Relaxed crystal structures

Ba2NdBiO6 (C2/m), relaxed in r2SCANh:
{"group": "C2/m", "cell": {"a": 10.629, "b": 6.151, "c": 6.203, "beta": 125.24}, "sites": [["Ba", "4i", 0.2481, 0, 0.7415], ["Nd", "2a", 0, 0, 0], ["Bi", "2d", 0, 0.5, 0.5], ["O", "4i", 0.2644, 0, 0.1935], ["O", "8j", 0.0388, 0.261, 0.3041]]}

BaHgO2 (P6322), relaxed in r2SCANh:
{"group": "P6_322", "cell": {"a": 6.833, "c": 12.511}, "sites": [["Ba", "2a", 0, 0, 0], ["Ba", "4f", "1/3", "2/3", -0.0327], ["Hg", "6h", 0.1742, 0.3484, 0.25], ["O", "12i", 0.3129, 0.3503, 0.1113]]}

BaSb2O6 (P-31m), relaxed in r2SCANh:
{"group": "P-31m", "cell": {"a": 5.303, "c": 5.8}, "sites": [["Ba", "1a", 0, 0, 0], ["Sb", "2d", "1/3", "2/3", 0.5], ["O", "6k", 0.385, 0, 0.3083]]}

BaSb2O6 (P63/mcm), relaxed in r2SCANh:
{"group": "P6_3/mcm", "cell": {"a": 5.302, "c": 11.583}, "sites": [["Ba", "2a", 0, 0, 0.25], ["Sb", "4d", "1/3", "2/3", 0], ["O", "12k", 0.3848, 0, 0.096]]}

BaBi2O6 (P63/mcm), relaxed in r2SCANh:
{"group": "P6_3/mcm", "cell": {"a": 5.57, "c": 11.575}, "sites": [["Ba", "2a", 0, 0, 0.25], ["Bi", "4d", "1/3", "2/3", 0], ["O", "12k", 0.3801, 0, 0.1015]]}

BaPa2O6 (P63/mcm), relaxed in r2SCANh:
{"group": "P6_3/mcm", "cell": {"a": 6.006, "c": 10.834}, "sites": [["Ba", "2a", 0, 0, 0.25], ["Pa", "4d", "1/3", "2/3", 0], ["O", "12k", 0.3757, 0, 0.1002]]}

BaPa2O6 (P63/mmc), relaxed in r2SCANh:
{"group": "P6_3/mmc", "cell": {"a": 3.928, "c": 19.887}, "sites": [["Ba", "2b", 0, 0, 0.25], ["Pa", "4f", "1/3", "2/3", 0.0779], ["O", "4e", 0, 0, 0.0998], ["O", "4f", "1/3", "2/3", 0.1794], ["O", "4f", "1/3", "2/3", -0.0362]]}

BaHgO2 (P63/mmc), relaxed in r2SCANh:
{"group": "P6_3/mmc", "cell": {"a": 3.98, "c": 13.386}, "sites": [["Ba", "2c", "1/3", "2/3", 0.25], ["Hg", "2a", 0, 0, 0], ["O", "4e", 0, 0, 0.1462]]}

BaBi2O4 (P63/mmc), relaxed in r2SCANh:
{"group": "P6_3/mmc", "cell": {"a": 3.97, "c": 20.946}, "sites": [["Ba", "2b", 0, 0, 0.25], ["Bi", "4f", "1/3", "2/3", 0.0881], ["O", "4e", 0, 0, 0.0911], ["O", "4f", "1/3", "2/3", 0.1837]]}

BaWO4 (I41/a), relaxed in r2SCANh:
{"group": "I4_1/a", "origin": 2, "cell": {"a": 5.64, "c": 12.654}, "sites": [["Ba", "4b", 0, 0.25, 0.625], ["W", "4a", 0, 0.25, 0.125], ["O", "16f", 0.23, 0.1258, 0.0466]]}

BaPa2O6 (P-3m1), relaxed in r2SCANh:
{"group": "P-3m1", "cell": {"a": 3.96, "c": 9.771}, "sites": [["Ba", "1a", 0, 0, 0], ["Pa", "2d", "1/3", "2/3", 0.3431], ["O", "2c", 0, 0, 0.2999], ["O", "2d", "1/3", "2/3", 0.1368], ["O", "2d", "1/3", "2/3", 0.5728]]}

BaPa2O6 (Pnma), relaxed in r2SCANh:
{"group": "Pnma", "cell": {"a": 12.256, "b": 8.302, "c": 6.103}, "sites": [["Ba", "4c", 0.4618, 0.25, 0.0379], ["Pa", "8d", 0.3578, 0.5021, 0.5465], ["O", "8d", 0.2897, 0.4458, 0.8659], ["O", "8d", 0.5182, 0.4683, 0.711], ["O", "4c", 0.6252, 0.25, 0.3566], ["O", "4c", 0.3562, 0.25, 0.4499]]}
